Relaxed structures from a DFT study of randomly placed interstitial O atoms in TiSi2 (Cmcm); 6.1 per 100 lattice sites

They can include metastable forms, forms that only their symmetry keeps from distorting, and reference structures, such as a clean host or a free molecule. Many lattices were held, and may come from another functional. Learned potentials proposed many of the starting structures, and made any amorphous part.

A periodic cell (12 O, 132 Si and 66 Ti atoms), relaxed in PBEsol with the lattice free:
210
Lattice="1.8261 -6.8065 -10.7365 14.4485 -0.0716 3.5986 0.0801 -13.5901 7.1563" pbc="T T T"
Ti 1.819 -8.18 -9.856
Si 1.835 -10.205 -8.057
Si 3.629 -7.632 -8.068
Ti 1.817 -5.446 -8.082
Si 5.423 -10.182 -8.031
Si 7.201 -7.643 -8.006
Si 10.794 -7.644 -7.991
Si 7.244 -10.211 -6.256
Si 10.836 -10.21 -6.261
Ti 1.868 -8.224 -6.317
Ti 12.658 -8.225 -6.265
Si 3.638 -6.034 -6.313
Si 7.222 -6.02 -6.258
Si 1.903 -12.829 -6.162
Si 3.65 -10.202 -6.228
Ti 5.436 -8.223 -6.247
Ti 9.03 -8.221 -6.236
Si 10.813 -6.027 -6.215
Si 5.393 -12.639 -6.15
Ti 1.857 -5.421 -4.588
Si 3.728 -17.084 -4.509
Si 5.564 -14.421 -4.511
Si 9.133 -14.432 -4.466
Ti 7.299 -12.236 -4.49
Ti 10.841 -12.216 -4.477
Si 1.866 -10.255 -4.467
Si 12.695 -10.27 -4.507
Si 5.46 -10.243 -4.462
Si 9.062 -10.239 -4.488
Si 3.64 -7.652 -4.534
Si 10.897 -7.68 -4.485
Si 14.482 -7.677 -4.496
Si 7.26 -7.636 -4.474
Ti 9.003 -5.475 -4.457
Ti 12.646 -5.471 -4.457
Ti 5.385 -5.447 -4.505
Si 3.592 -3.494 -4.5
Si 2.051 -14.484 -4.412
Ti 14.557 -12.279 -4.355
Ti 3.683 -12.22 -4.404
Ti 1.897 -8.278 -2.829
Ti 5.468 -8.264 -2.814
Si 3.709 -19.613 -2.705
Si 1.933 -17.032 -2.694
Si 5.534 -17.047 -2.7
Ti 3.803 -15.06 -2.696
Ti 7.336 -15.042 -2.704
Ti 10.843 -15.026 -2.683
Si 1.895 -12.829 -2.658
Si 5.532 -12.84 -2.696
Si 9.09 -12.83 -2.698
Si 12.591 -12.727 -2.72
Si 14.501 -10.277 -2.666
Si 7.292 -10.211 -2.701
Si 10.912 -10.224 -2.709
Ti 9.168 -8.269 -2.747
Ti 12.731 -8.268 -2.711
Si 10.825 -6.062 -2.703
Si 14.448 -6.105 -2.677
Si 3.549 -6.023 -2.746
Si 7.1 -5.941 -2.75
Si 1.784 -3.428 -2.678
Si 5.378 -3.411 -2.713
Si 8.987 -3.426 -2.703
Si 9.117 -17.036 -2.65
Si 12.71 -16.963 -2.6
Ti 14.62 -15.016 -2.63
Si 3.677 -10.223 -2.636
Si 2.028 -14.515 -0.96
Si 14.6 -7.831 -0.987
O 8.637 -7.417 -0.958
Ti 12.516 -5.399 -0.961
Ti 5.518 -19.043 -0.904
Ti 9.109 -19.048 -0.882
Si 3.738 -17.073 -0.927
Si 7.315 -17.063 -0.907
Si 10.898 -17.042 -0.852
Si 5.569 -14.44 -0.917
Si 9.101 -14.428 -0.901
Ti 3.751 -12.272 -0.902
Ti 14.435 -12.26 -0.852
Ti 7.334 -12.237 -0.945
Ti 10.865 -12.207 -0.895
Si 5.524 -10.288 -0.888
Si 9.13 -10.291 -0.93
Si 12.717 -10.23 -0.874
Si 11.046 -7.693 -0.899
Si 6.979 -7.643 -0.914
Ti 8.886 -5.368 -0.932
Ti 5.302 -5.329 -0.866
Si 7.145 -3.468 -0.877
Si 10.763 -3.468 -0.931
Si 14.437 -3.527 -0.905
Si 3.574 -3.387 -0.88
Ti 12.677 -19.012 -0.785
Si 14.563 -17.108 -0.842
Si 12.297 -14.397 -0.839
O 13.964 -14.289 -0.83
Si 1.901 -10.354 -0.817
Si 3.458 -7.647 -0.831
O 1.641 -7.475 -0.821
O 5.168 -7.415 -0.81
Ti 1.749 -5.301 -0.843
Si 1.856 -0.89 -0.841
Si 1.897 -17.043 0.824
Ti 3.744 -15.101 0.766
Ti 7.348 -15.07 0.835
Si 5.661 -12.758 0.817
Ti 9.157 -8.274 0.842
O 13.141 -6.173 0.788
Si 14.807 -6.101 0.82
Si 10.62 -5.959 0.806
Si 12.555 -3.312 0.837
Si 14.539 -19.62 0.923
Si 9.093 -17.08 0.914
Si 5.515 -17.044 0.888
Si 12.719 -16.996 0.92
Si 9.08 -12.835 0.886
Si 14.536 -10.274 0.95
Si 7.349 -10.232 0.877
Si 10.919 -10.203 0.908
Ti 12.824 -8.255 0.905
Si 3.48 -5.851 0.939
Si 1.777 -3.361 0.899
Si 5.366 -3.385 0.919
Si 8.962 -3.367 0.877
Ti 3.577 -1.397 0.946
Ti 10.832 -15.052 0.984
Ti 14.646 -15.086 0.953
Si 2.279 -12.935 1.022
Si 12.576 -12.669 0.956
Si 3.744 -10.199 0.957
Si 7.131 -5.962 0.968
Ti 7.107 -1.413 0.993
Ti 1.916 -8.334 1.066
Ti 5.635 -8.269 1.116
Ti 10.756 -1.416 1.085
Ti 12.431 -5.403 2.516
Si 1.978 -14.984 2.635
Si 10.816 -7.641 2.58
Ti 8.956 -5.393 2.646
Si 7.29 -17.064 2.69
Si 10.9 -17.085 2.698
Si 14.531 -17.084 2.685
Si 5.854 -14.415 2.663
Si 9.045 -14.428 2.689
Si 12.704 -14.384 2.667
O 4.186 -14.283 2.655
Ti 14.438 -12.297 2.714
Ti 3.937 -12.19 2.711
Ti 7.352 -12.222 2.726
Ti 10.822 -12.196 2.672
Si 1.875 -10.36 2.714
Si 5.598 -10.276 2.727
Si 9.105 -10.216 2.686
Si 12.704 -10.22 2.707
Si 7.527 -7.693 2.697
Ti 5.349 -5.349 2.697
Si 14.39 -3.472 2.657
Si 7.197 -3.407 2.705
Si 10.776 -3.435 2.693
Si 12.639 -0.802 2.688
Si 3.341 -7.548 2.779
Si 14.376 -7.537 2.794
O 4.995 -7.38 2.807
Ti 1.842 -5.365 2.787
Ti 10.86 -15.065 4.314
O 0.605 -12.975 4.309
Ti 14.581 -15.091 4.425
Si 2.264 -12.882 4.357
Si 12.53 -12.67 4.395
Si 10.534 -6.058 4.442
Si 12.712 -17.012 4.468
Ti 7.263 -15.073 4.499
Ti 3.67 -15.041 4.537
Si 9.16 -12.781 4.457
Si 3.735 -10.195 4.466
Si 7.355 -10.235 4.539
Si 10.888 -10.192 4.493
Si 14.47 -10.219 4.506
Ti 5.644 -8.272 4.506
Ti 9.146 -8.237 4.519
Ti 12.663 -8.192 4.512
O 12.227 -6.111 4.457
Si 7.251 -6.039 4.455
Si 12.659 -3.374 4.454
O 15.057 -13.057 4.601
Si 5.627 -12.78 4.596
Ti 1.874 -8.237 4.556
Si 14.559 -5.894 4.631
Si 12.892 -14.563 6.237
Si 5.348 -14.479 6.304
Si 9.388 -14.485 6.291
O 7.725 -14.219 6.33
O 11.217 -14.167 6.281
Ti 3.712 -12.23 6.295
Ti 7.366 -12.181 6.342
Ti 14.164 -12.195 6.271
Ti 10.875 -12.076 6.313
Si 5.501 -10.245 6.27
Si 9.084 -10.2 6.318
Si 12.634 -10.137 6.293
Si 14.554 -7.631 6.307
Si 10.833 -7.673 6.381
Ti 14.572 -15.061 8.036
Si 5.477 -12.84 8.072
Si 14.484 -10.21 8.056
Si 9.162 -12.752 8.165
Si 12.543 -12.645 8.186
Ti 14.486 -12.285 9.822

A periodic cell (12 O, 132 Si and 66 Ti atoms), relaxed in PBEsol with the lattice free:
210
Lattice="-9.0455 6.813 7.1505 3.6109 13.6327 -3.5911 -10.8215 0.0164 -10.6994" pbc="T T T"
Ti -7.236 12.211 -13.372
O -9.654 6.222 -11.633
Ti -9.203 8.278 -11.644
Si -7.254 10.221 -11.589
Si -5.581 12.762 -11.585
Si -9.03 12.852 -11.631
Ti -8.95 5.321 -9.96
Si -7.384 7.785 -9.923
Si -9.06 10.289 -9.853
Ti -10.755 12.283 -9.858
Si -5.434 14.457 -9.888
Si -10.854 3.421 -9.776
Si -11.074 7.779 -9.777
Si -5.436 10.271 -9.81
Ti -7.242 12.244 -9.832
Ti -3.686 12.235 -9.837
Si -9.059 14.437 -9.8
Si -10.951 16.952 -9.817
Si -7.514 6.084 -8.092
O -9.534 6.239 -8.124
O -5.851 6.253 -8.132
Ti -5.514 8.304 -8.088
Ti -9.118 8.356 -8.075
Si -7.244 10.283 -8.055
Si -3.608 10.255 -8.077
Si -5.442 12.853 -8.071
Si -1.799 12.871 -8.055
Ti -7.216 14.991 -8.065
Ti -10.897 1.355 -8.025
Si -12.705 3.293 -7.995
Si -9.023 3.267 -8.046
Si -14.445 10.223 -7.959
Si -10.804 10.277 -7.966
Si -8.886 12.787 -8.027
Si -13.063 12.888 -8.011
O -11.395 13.004 -8.036
Ti -14.508 15.043 -7.995
Ti -10.966 15.022 -8.008
Si -9.091 16.895 -8.049
Si -12.708 17.026 -7.994
Si -11.217 6.129 -7.834
Ti -12.719 8.187 -7.736
Ti -5.225 5.393 -6.435
Si -3.714 7.816 -6.397
Si -10.89 3.405 -6.268
Si -7.189 3.427 -6.282
Ti -9.01 5.315 -6.294
Si -7.272 7.843 -6.267
Si -5.431 10.287 -6.287
Si -1.818 10.385 -6.31
Ti 0.104 12.227 -6.275
Ti -3.649 12.279 -6.325
Si -9.03 14.449 -6.277
Si -5.438 14.461 -6.285
Si -1.988 14.528 -6.284
Si -7.262 16.996 -6.288
Ti -16.372 5.341 -6.21
Ti -12.911 5.254 -6.2
Si -10.764 8.013 -6.188
Si -16.192 10.155 -6.188
Si -12.629 10.336 -6.206
Si -8.998 10.311 -6.232
Ti -10.737 12.281 -6.207
Ti -7.186 12.276 -6.25
Si -14.499 17.006 -6.197
Si -10.88 17.049 -6.217
Ti -12.832 18.977 -6.201
Si -14.536 7.509 -6.142
Ti -14.444 12.227 -6.128
Si -16.233 14.375 -6.129
Si -12.76 14.547 -6.14
Si -3.395 6.164 -4.572
O -12.234 6.285 -4.59
Ti -1.923 8.402 -4.574
Ti -7.257 1.376 -4.523
Si -9.073 3.314 -4.494
Si -5.435 3.33 -4.48
Si -7.013 6.024 -4.519
Si -10.575 6.077 -4.536
O -5.139 6.19 -4.455
Ti -5.41 8.336 -4.488
Si 0.014 10.24 -4.524
Si -7.194 10.281 -4.474
Si -3.646 10.332 -4.528
Si -12.549 12.839 -4.452
Si -5.409 12.838 -4.509
Si -8.968 12.856 -4.462
Si -1.838 12.853 -4.543
Ti -7.24 15.006 -4.477
Ti -3.683 15.006 -4.475
Si -9.037 17.011 -4.472
Si -5.463 16.978 -4.486
O -12.061 19.785 -4.481
Si -18.121 6.002 -4.417
O -8.739 6.266 -4.41
Ti -16.276 8.167 -4.381
Ti -12.554 8.332 -4.432
Ti -8.96 8.362 -4.414
Si -18.029 10.106 -4.413
Si -14.414 10.186 -4.395
Si -10.79 10.303 -4.437
Si 1.911 12.686 -4.429
Ti -14.469 15.035 -4.361
Ti -10.826 15.032 -4.445
Si -12.685 16.963 -4.422
Si -14.712 5.886 -4.348
Si -16.036 12.751 -4.307
Si -0.098 7.747 -2.913
Ti -12.645 5.351 -2.797
Ti -1.785 5.438 -2.839
Si -3.525 7.829 -2.773
Si -1.807 10.4 -2.806
Ti 0.01 12.297 -2.758
O -3.041 0.62 -2.653
Si -7.295 3.381 -2.709
Si -3.645 3.522 -2.683
Si -14.319 7.721 -2.743
Si 1.807 10.241 -2.701
Si -8.973 10.264 -2.659
Si -5.401 10.258 -2.696
Ti -7.163 12.233 -2.711
Ti -10.712 12.264 -2.662
Ti -3.636 12.297 -2.725
Si -9.012 14.435 -2.656
Si -5.441 14.424 -2.721
Si -1.876 14.44 -2.716
Si 1.762 14.433 -2.736
Si -7.238 17.005 -2.701
Si -3.674 16.991 -2.7
Si -10.828 17.08 -2.693
Ti -9.151 5.316 -2.564
Si -18.072 7.589 -2.587
Si -10.743 7.664 -2.602
Si -7.137 7.687 -2.573
Si -16.201 10.223 -2.62
Si -12.522 10.239 -2.646
Ti -14.193 12.165 -2.642
Si -12.596 14.427 -2.639
Ti -8.967 19.025 -2.59
Ti -5.574 5.353 -2.517
Ti -1.766 8.458 -1.236
Si -3.622 10.303 -0.975
Si 0.004 10.352 -1.006
Ti -7.171 15.022 -0.96
Ti -3.736 1.385 -0.897
Si -5.486 3.306 -0.892
Si -1.834 3.348 -0.912
Si -7.417 5.939 -0.88
Si -14 6.02 -0.887
Si -10.891 5.991 -0.874
Si -3.117 6.214 -0.898
Si -0.521 6.178 -0.862
Ti -16.153 8.18 -0.886
Ti -12.565 8.23 -0.87
Ti -8.995 8.224 -0.876
Ti -5.269 8.222 -0.886
Si -14.368 10.136 -0.888
Si -10.757 10.223 -0.856
Si -7.171 10.196 -0.897
Si -8.838 12.717 -0.942
Si -5.428 12.822 -0.929
Si -1.832 12.86 -0.912
Ti -3.69 15.005 -0.935
Ti -0.08 14.97 -0.917
Ti -10.851 15.089 -0.882
Si -9.017 17.01 -0.871
Si -5.437 17.006 -0.911
Si -1.879 16.983 -0.925
O -4.805 6.17 -0.844
Si -12.352 12.803 -0.843
Si -1.782 10.548 0.782
Ti -3.68 12.2 0.837
Si -1.97 14.568 0.824
Si -3.675 3.356 0.874
Ti -5.554 5.329 0.897
Ti -9.071 5.357 0.881
Si -10.807 7.582 0.945
Si -7.186 7.561 0.87
Si -14.336 7.744 0.95
O -1.724 8.774 0.891
Si -12.556 10.241 0.936
Si -8.953 10.185 0.92
Si -5.39 10.176 0.892
Ti -10.616 12.18 0.938
Ti -7.126 12.152 0.93
O -10.223 14.253 0.932
Si -8.56 14.326 0.932
Si -5.429 14.398 0.893
Si -7.223 16.998 0.894
Si -3.67 16.983 0.877
Ti -5.416 18.974 0.893
Ti -1.894 5.299 1.089
Si -3.518 7.543 1.059
Ti -8.943 8.197 2.636
Si -10.715 5.883 2.66
Si -3.778 5.884 2.73
Si -7.276 5.978 2.685
Ti -12.667 8.231 2.716
Ti -5.405 8.162 2.685
Si -10.796 10.155 2.703
Si -7.169 10.171 2.731
Si -5.377 12.81 2.721
Si -5.427 17.009 2.696
Si -8.791 12.636 2.811
Ti -7.125 15.019 2.764
Si -10.417 7.583 4.48
Si -7.219 7.575 4.486
Si -9.003 10.229 4.516
Ti -7.032 12.127 4.566
Ti -8.994 8.176 6.342

A periodic cell (12 O, 132 Si and 66 Ti atoms), relaxed in PBEsol with the lattice free:
210
Lattice="10.8572 -0.0117 7.128 -3.6165 -13.6051 3.5828 9.0701 -6.8016 -10.715" pbc="T T T"
Ti 9.08 -8.215 -9.811
Si 11.029 -7.766 -8.098
Ti 7.381 -12.2 -8.003
Si 9.129 -10.219 -8.042
Si 7.285 -7.589 -8.019
Si 5.404 -17.066 -6.262
Si 9.378 -12.633 -6.304
Si 10.951 -10.233 -6.256
Ti 5.522 -8.225 -6.253
Ti 9.187 -8.246 -6.272
O 9.573 -6.217 -6.304
Si 11.236 -6.079 -6.255
Si 7.226 -19.643 -6.223
Si 9.026 -16.926 -6.217
Ti 7.05 -15.078 -6.224
O 6.731 -13.011 -6.228
Si 5.076 -12.834 -6.228
Si 7.329 -10.139 -6.241
Ti 12.738 -8.275 -6.192
Si 7.085 -5.95 -6.233
Ti 5.307 -19.01 -4.502
Ti 9.088 -18.998 -4.463
Si 7.193 -17.124 -4.473
Si 3.595 -16.993 -4.454
Si 10.869 -16.997 -4.485
Si 12.752 -14.389 -4.498
O 7.878 -14.214 -4.493
Ti 14.54 -12.226 -4.455
Ti 7.46 -12.135 -4.496
Si 5.495 -10.268 -4.478
Si 9.145 -10.177 -4.472
Si 14.615 -7.752 -4.49
Si 3.995 -7.593 -4.456
Si 7.279 -7.574 -4.463
Ti 8.978 -5.374 -4.521
Si 5.156 -14.557 -4.432
Si 9.538 -14.332 -4.401
Ti 3.579 -12.175 -4.428
Ti 11.017 -12.174 -4.448
Si 12.76 -10.237 -4.424
Si 11.018 -7.681 -4.367
Ti 5.422 -5.388 -4.422
Ti 12.623 -5.338 -4.414
Ti 7.066 -15.061 -2.844
Ti 9.113 -8.201 -2.758
Si 5.362 -16.979 -2.684
Si 12.692 -17.015 -2.691
Si 9.068 -16.901 -2.68
Ti 14.506 -15.006 -2.737
Si 5.431 -12.832 -2.741
Si 12.737 -12.807 -2.67
Si 9.185 -12.388 -2.72
Si 10.938 -10.18 -2.655
Si 14.546 -10.231 -2.668
Si 18.135 -10.23 -2.655
Si 3.609 -10.126 -2.729
Si 7.278 -10.145 -2.713
Ti 16.364 -8.278 -2.659
Si 14.865 -6.114 -2.652
Si 18.067 -6.022 -2.718
Si 7.331 -5.874 -2.731
Si 10.683 -5.913 -2.712
Si 10.825 -19.659 -2.632
Si 1.805 -16.97 -2.639
Ti 3.588 -14.992 -2.598
Ti 11.09 -15.029 -2.626
Si 16.336 -12.819 -2.649
Ti 5.435 -8.233 -2.63
Ti 12.805 -8.249 -2.63
O 13.202 -6.2 -2.643
Si 3.711 -5.921 -2.558
Si 5.461 -3.376 -2.643
Ti 7.325 -12.19 -1.07
Si 7.217 -17.016 -0.951
Si 16.198 -14.533 -0.964
Si 8.596 -14.428 -0.995
Ti 3.547 -12.111 -0.964
Ti 12.639 -19.005 -0.913
Si 10.878 -17.066 -0.888
Si 14.472 -17.025 -0.922
Si 5.544 -14.504 -0.934
Si 12.868 -14.427 -0.909
O 10.264 -14.209 -0.942
Ti 10.861 -12.199 -0.864
Ti 14.49 -12.194 -0.937
Si 5.425 -10.3 -0.912
Si 9.083 -10.178 -0.918
Si 12.72 -10.215 -0.88
Si 1.792 -10.124 -0.914
Si 3.445 -7.693 -0.91
Si 7.666 -7.566 -0.893
Si 10.836 -7.567 -0.928
O 6.003 -7.434 -0.857
Ti 1.781 -5.466 -0.862
Ti 5.545 -5.41 -0.864
Ti 9.043 -5.377 -0.856
Ti 12.568 -5.432 -0.885
Ti 16.339 -5.379 -0.89
Si 3.641 -3.518 -0.879
Si 7.265 -3.391 -0.881
Si 10.863 -3.448 -0.88
Si 3.613 -17.005 -0.835
Si 2.067 -14.293 -0.782
O 0.382 -14.225 -0.84
Si 16.348 -10.277 -0.842
Si 14.61 -7.779 -0.799
Si 1.862 -0.93 -0.806
Ti 10.988 -14.995 0.833
O 4.224 -12.947 0.836
Ti 12.581 -8.207 0.839
Si 3.652 -6.033 0.848
Si 14.576 -5.956 0.793
Si 12.734 -3.474 0.821
Ti 3.666 -1.478 0.846
Si 5.457 -17.012 0.903
Si 12.685 -17.002 0.872
Si 9.032 -16.898 0.852
Ti 14.468 -15.059 0.85
Si 5.905 -12.784 0.892
Si 12.693 -12.811 0.869
Si 8.929 -12.679 0.927
Si 1.716 -12.43 0.947
Si 7.245 -10.206 0.858
Si 10.854 -10.214 0.879
Si 14.495 -10.163 0.922
Si -0.038 -10.141 0.901
Si 3.578 -10.104 0.88
Ti 1.753 -8.18 0.945
Ti 5.363 -8.223 0.897
Ti 9.078 -8.234 0.945
Si 0.02 -6.001 0.917
Si 10.824 -6.019 0.941
Si 1.833 -3.437 0.883
Si 5.449 -3.442 0.882
Si 9.076 -3.35 0.93
Ti -0.099 -15.177 1.035
Ti 3.767 -15.015 0.964
Ti 7.217 -15.015 1.01
Si 7.35 -5.856 0.974
Si 1.728 -14.394 2.504
Si 10.883 -17.029 2.619
Si 9.117 -14.374 2.615
Si 12.73 -14.428 2.647
Ti 3.575 -12.19 2.598
Si 5.456 -10.22 2.626
Ti 1.927 -5.402 2.619
Ti -0.069 -12.188 2.7
Ti 10.835 -12.216 2.668
Si 12.622 -10.253 2.661
Si -1.849 -10.232 2.669
Si 1.783 -10.2 2.709
Si 9.033 -10.212 2.705
Si 10.695 -7.652 2.71
Si 3.641 -7.598 2.661
Si 7.236 -7.589 2.652
O 13.185 -7.465 2.657
Ti 5.459 -5.428 2.663
Ti 9.041 -5.412 2.731
Ti 12.737 -5.435 2.654
Si 10.891 -3.496 2.698
Si 14.476 -3.489 2.677
Si 3.669 -3.439 2.673
Si 7.257 -3.421 2.665
Si 5.345 -0.905 2.733
Ti 7.316 -12.205 2.839
Si -0.009 -7.578 2.77
Si 5.547 -14.349 2.912
Ti 10.925 -14.998 4.298
Ti 3.507 -15.059 4.432
Ti 7.45 -15.103 4.405
O 3.162 -12.984 4.435
Si 12.703 -12.771 4.378
Si 5.39 -12.353 4.404
Si 10.818 -10.173 4.446
Ti 1.898 -8.165 4.415
Ti 5.446 -8.191 4.42
Si 3.691 -5.98 4.443
Si 1.485 -12.887 4.451
Si 3.64 -10.137 4.45
Si 7.249 -10.148 4.478
Ti 9.003 -8.174 4.49
Ti 12.522 -8.183 4.458
Si 7.242 -6.005 4.477
Si 10.837 -6.028 4.471
Si 12.636 -3.524 4.537
Si 5.458 -3.45 4.462
Si 9.057 -3.391 4.45
Ti 10.922 -1.468 4.531
Ti 7.223 -1.435 4.455
Si 9.083 -12.936 4.598
O 6.793 -14.223 6.148
Si 9.194 -15.16 6.221
Si 5.125 -14.29 6.177
Ti 7.094 -12.119 6.233
Ti 10.927 -12.101 6.167
Si 5.406 -10.17 6.231
Si 7.27 -3.44 6.247
Si 9.034 -0.828 6.207
Ti 3.536 -12.169 6.323
Si 9.026 -10.203 6.273
Si 7.239 -7.61 6.252
Si 10.79 -7.635 6.282
Ti 9.054 -5.421 6.275
Si 10.848 -3.445 6.268
Si 9.408 -13.002 7.899
O 7.751 -13.031 7.99
Si 7.212 -10.15 8.018
Si 5.21 -12.722 8.077
Ti 9.023 -8.173 8.087
Ti 7.132 -12.226 9.795
